Relaxed structures: P6/mmm ThIr5(10-10) on Im-3m W(100)

3 cells of ThIr5(10-10) on 7 of W(100), with [1-21-3] along [02-1]; the film is strained by +3.4% and −1.6% in the plane and −0.8% along its normal. The learned potential PET-MAD placed the film on the substrate, for up to three pairs of terminations. DFT then relaxed up to 6 Å on each side of the interface, with the rest of the substrate held and the rest of the film rigid, and the same atoms of each slab alone.

The interface (45 Ir, 9 Th and 56 W atoms), relaxed in r2SCAN+rVV10:
110
Lattice="3.1589 6.3177 0 -9.4765 3.1589 0 0 0 38.4" pbc="T T F"
W -4.732 1.579 7.032
W -1.573 1.579 7.032
W -7.891 4.738 7.032
W -4.732 4.738 7.032
W -1.573 4.738 7.032
W 1.586 4.738 7.032
W -4.732 7.897 7.032
W -9.474 3.159 8.427
W -6.315 3.159 8.427
W -3.156 3.159 8.427
W 0.002 3.159 8.427
W -6.315 6.318 8.427
W -3.156 6.318 8.427
W 0.002 6.318 8.427
W -4.738 1.579 10.078
W -1.579 1.579 10.078
W -7.897 4.738 10.078
W -4.738 4.738 10.078
W -1.579 4.738 10.078
W 1.58 4.738 10.078
W -4.738 7.897 10.078
W 0 0 11.621
W -6.318 3.159 11.621
W -3.159 3.159 11.621
W 0 3.159 11.621
W -6.318 6.318 11.621
W -3.159 6.318 11.621
W 0 6.318 11.621
W -4.733 1.582 13.198
W -1.576 1.581 13.211
W -7.901 4.738 13.204
W -4.735 4.738 13.205
W -1.582 4.737 13.211
W 1.574 4.736 13.197
W -4.738 7.897 13.183
W -0.002 0.001 14.774
W -6.306 3.167 14.792
W -3.152 3.165 14.825
W -0.006 3.152 14.824
W -6.328 6.309 14.791
W -3.155 6.316 14.773
W 0.001 6.319 14.8
W -4.704 1.604 16.327
W 1.546 4.711 16.322
W -4.737 7.896 16.293
W -1.547 1.572 16.399
W -7.885 4.745 16.388
W -4.753 4.731 16.387
W -1.608 4.745 16.399
W -3.107 6.472 17.836
W -6.372 9.311 17.837
W -6.323 3.036 17.96
W 0.008 6.316 17.967
W -6.32 6.446 17.963
W -3.101 3.021 18.083
W -0.043 3.305 18.096
Ir -8.091 4.625 19.129
Ir -4.552 4.848 19.125
Ir -1.379 1.497 19.493
Ir -1.776 4.837 19.485
Ir 1.426 5.093 19.64
Ir -1.419 7.552 19.613
Ir -3.822 7.063 20.301
Ir -5.622 8.689 20.274
Ir -6.202 3.398 20.548
Ir -6.442 6.07 20.549
Ir -3.433 3.104 20.747
Ir 0.279 3.209 20.771
Ir -6.961 7.674 22.332
Ir -1.59 3.132 22.396
Th -0.016 6.304 22.37
Ir -2.523 8.148 22.351
Th -8.391 4.187 22.576
Th -4.269 5.239 22.584
Ir -3.689 2.553 23.824
Ir 0.526 3.718 23.796
Ir -4.741 7.871 23.764
Ir -1.322 1.815 24.665
Ir -6.057 3.397 24.67
Ir -1.846 4.45 24.67
Ir 2.366 5.503 24.67
Ir -6.587 6.027 24.665
Ir -2.375 7.08 24.665
Ir -8.429 4.19 25.435
Ir -4.217 5.243 25.435
Ir -0.005 6.296 25.435
Th -3.703 2.548 26.866
Th 0.509 3.601 26.866
Th -4.756 7.813 26.866
Ir -1.069 0.541 26.951
Ir -6.334 4.753 26.951
Ir -2.122 5.806 26.951
Ir -8.404 4.077 28.333
Ir -4.192 5.13 28.333
Ir 0.02 6.183 28.333
Ir -6.004 3.092 29.003
Ir -1.793 4.145 29.003
Ir 2.419 5.198 29.003
Ir -1.255 1.541 29.408
Ir -6.52 5.752 29.408
Ir -2.308 6.805 29.408
Ir -3.649 2.378 30.03
Ir 0.563 3.431 30.03
Ir -4.702 7.643 30.03
Th -8.342 3.914 31.144
Th -4.13 4.967 31.144
Th 0.082 6.02 31.144
Ir -5.836 2.198 31.44
Ir -1.624 3.251 31.44
Ir -6.889 7.462 31.44

The strained slab of P6/mmm ThIr5(10-10) alone (45 Ir and 9 Th atoms), relaxed in r2SCAN+rVV10:
54
Lattice="3.1589 6.3177 0 -9.4765 3.1589 0 0 0 25.6" pbc="T T F"
Ir 0.35 0.774 6.917
Ir -4.915 4.986 6.918
Ir -0.703 6.039 6.917
Ir -4.363 2.359 7.254
Ir -0.151 3.412 7.253
Ir -5.416 7.623 7.254
Ir -1.991 1.584 7.566
Ir -6.742 3.235 7.557
Ir -2.53 4.288 7.557
Ir 1.682 5.341 7.557
Ir -7.256 5.796 7.566
Ir -3.044 6.849 7.566
Ir -5.729 2.072 9.605
Ir -1.518 3.125 9.605
Ir -6.782 7.336 9.605
Th -8.643 4.082 9.711
Th -4.431 5.135 9.711
Th -0.219 6.188 9.711
Ir -3.653 2.562 11.037
Ir 0.559 3.615 11.037
Ir -4.706 7.827 11.037
Ir -1.316 1.76 11.897
Ir -6.051 3.341 11.902
Ir -1.839 4.394 11.902
Ir 2.373 5.447 11.902
Ir -6.581 5.971 11.897
Ir -2.369 7.024 11.897
Ir -8.422 4.135 12.667
Ir -4.21 5.188 12.667
Ir 0.002 6.24 12.667
Th -3.696 2.492 14.098
Th 0.516 3.545 14.098
Th -4.749 7.757 14.098
Ir -1.063 0.485 14.183
Ir -6.328 4.697 14.183
Ir -2.116 5.75 14.183
Ir -8.397 4.021 15.565
Ir -4.185 5.074 15.565
Ir 0.027 6.127 15.565
Ir -5.998 3.036 16.235
Ir -1.786 4.089 16.235
Ir 2.426 5.142 16.235
Ir -1.248 1.485 16.64
Ir -6.513 5.697 16.64
Ir -2.301 6.75 16.64
Ir -3.642 2.323 17.262
Ir 0.57 3.376 17.262
Ir -4.695 7.588 17.262
Th -8.335 3.859 18.376
Th -4.123 4.912 18.376
Th 0.089 5.965 18.376
Ir -5.829 2.142 18.672
Ir -1.617 3.195 18.672
Ir -6.882 7.407 18.672

The interface (45 Ir, 9 Th and 56 W atoms), relaxed in r2SCAN+rVV10:
110
Lattice="3.1589 6.3177 0 -9.4765 3.1589 0 0 0 38.4" pbc="T T F"
W -4.732 1.579 6.95
W -1.573 1.579 6.95
W -7.891 4.738 6.95
W -4.732 4.738 6.95
W -1.573 4.738 6.95
W 1.586 4.738 6.95
W -4.732 7.897 6.95
W -9.474 3.159 8.345
W -6.315 3.159 8.345
W -3.156 3.159 8.345
W 0.002 3.159 8.345
W -6.315 6.318 8.345
W -3.156 6.318 8.345
W 0.002 6.318 8.345
W -4.738 1.579 9.996
W -1.579 1.579 9.996
W -7.897 4.738 9.996
W -4.738 4.738 9.996
W -1.579 4.738 9.996
W 1.58 4.738 9.996
W -4.738 7.897 9.996
W 0 0 11.539
W -6.318 3.159 11.539
W -3.159 3.159 11.539
W 0 3.159 11.539
W -6.318 6.318 11.539
W -3.159 6.318 11.539
W 0 6.318 11.539
W -1.58 1.582 13.133
W -7.895 4.74 13.138
W -4.737 4.745 13.128
W -1.579 4.739 13.124
W 1.576 4.735 13.136
W -4.744 7.895 13.138
W -1.584 7.896 13.133
W -6.315 3.161 14.681
W -3.154 3.166 14.687
W -0.003 3.176 14.692
W -6.315 6.324 14.735
W -3.156 6.294 14.702
W -0.004 6.308 14.695
W 3.158 6.316 14.687
W -1.587 1.579 16.271
W -1.573 4.73 16.314
W 1.587 4.71 16.349
W -7.911 4.759 16.288
W -4.744 4.77 16.328
W -4.71 7.882 16.293
W -1.592 7.884 16.265
W -9.406 3.148 17.715
W -6.339 3.225 17.722
W -3.173 3.067 17.822
W 0.045 3.118 17.811
W -0.06 6.422 17.831
W -3.115 6.306 17.892
W -6.284 6.292 18.098
Ir -4.619 7.908 19.229
Ir -8.099 4.831 19.357
Ir -3.042 1.623 19.841
Th -1.462 4.485 20.148
Th 2.068 5.601 20.139
Th -5.188 3.746 20.259
Ir -2.325 7.08 20.256
Ir -6.188 6.313 20.801
Ir -0.809 1.969 21.217
Ir -4.248 8.113 21.909
Ir -7.906 4.462 22
Ir 0.981 3.824 22.132
Ir -3.808 5.576 22.097
Ir -3.114 2.863 22.245
Ir 0.339 6.633 22.217
Ir 2.837 5.768 22.825
Ir -5.586 3.628 22.943
Ir -1.386 4.768 22.951
Ir -7.703 3.042 24.267
Ir 0.771 5.143 24.349
Th -0.814 2.061 24.428
Ir -3.511 4.334 24.357
Th -6.102 6.335 24.359
Th -1.908 7.369 24.389
Ir -5.592 3.671 25.851
Ir -1.38 4.724 25.851
Ir 2.832 5.777 25.851
Ir -3.224 2.877 26.617
Ir 0.987 3.93 26.617
Ir -7.96 4.459 26.622
Ir -3.748 5.512 26.622
Ir 0.464 6.565 26.622
Ir -4.277 8.142 26.617
Ir -0.851 2.089 27.425
Ir -6.116 6.301 27.425
Ir -1.905 7.354 27.425
Th -5.605 3.66 28.737
Th -1.393 4.713 28.737
Th 2.819 5.766 28.737
Ir -2.958 1.564 28.92
Ir 1.254 2.617 28.92
Ir -4.011 6.829 28.92
Ir -0.851 2.071 30.887
Ir -6.116 6.283 30.887
Ir -1.904 7.336 30.887
Ir -3.228 2.955 31.041
Ir 0.984 4.008 31.041
Ir -7.946 4.365 31.036
Ir -3.735 5.418 31.036
Ir 0.477 6.47 31.036
Ir -4.28 8.22 31.041
Ir -5.588 3.652 31.521
Ir -1.376 4.705 31.521
Ir 2.835 5.758 31.521

The strained slab of P6/mmm ThIr5(10-10) alone (45 Ir and 9 Th atoms), relaxed in r2SCAN+rVV10:
54
Lattice="3.1589 6.3177 0 -9.4765 3.1589 0 0 0 25.6" pbc="T T F"
Ir -2.839 1.569 6.876
Ir -8.103 5.781 6.876
Ir -3.891 6.834 6.876
Th -5.422 3.544 7.229
Th -1.21 4.596 7.229
Th -6.474 8.808 7.229
Ir -0.705 1.974 8.303
Ir -5.97 6.186 8.303
Ir -1.758 7.239 8.303
Ir -3.054 2.776 9.211
Ir 1.158 3.829 9.211
Ir -7.822 4.418 9.153
Ir -3.611 5.471 9.153
Ir 0.601 6.524 9.153
Ir -4.107 8.041 9.211
Ir -5.441 3.599 9.978
Ir -1.229 4.652 9.978
Ir -6.493 8.864 9.978
Ir -7.551 3.093 11.43
Ir -3.339 4.146 11.43
Ir 0.872 5.199 11.43
Th -0.718 2.037 11.527
Th -5.983 6.249 11.527
Th -1.771 7.302 11.527
Ir -5.45 3.644 12.964
Ir -1.238 4.697 12.964
Ir -6.503 8.909 12.964
Ir -3.082 2.849 13.731
Ir 1.129 3.902 13.731
Ir -7.817 4.431 13.736
Ir -3.606 5.484 13.736
Ir 0.606 6.537 13.736
Ir -4.135 8.114 13.731
Ir -0.709 2.061 14.539
Ir -5.974 6.273 14.539
Ir -1.762 7.326 14.539
Th -5.463 3.633 15.851
Th -1.251 4.686 15.851
Th -6.516 8.897 15.851
Ir -2.816 1.537 16.034
Ir -8.08 5.749 16.034
Ir -3.869 6.802 16.034
Ir -0.709 2.044 18.001
Ir -5.974 6.255 18.001
Ir -1.762 7.308 18.001
Ir -7.804 4.337 18.15
Ir -3.592 5.39 18.15
Ir 0.619 6.443 18.15
Ir -3.085 2.928 18.154
Ir 1.126 3.981 18.154
Ir -4.138 8.192 18.154
Ir -5.446 3.624 18.634
Ir -1.234 4.677 18.634
Ir -6.499 8.889 18.634
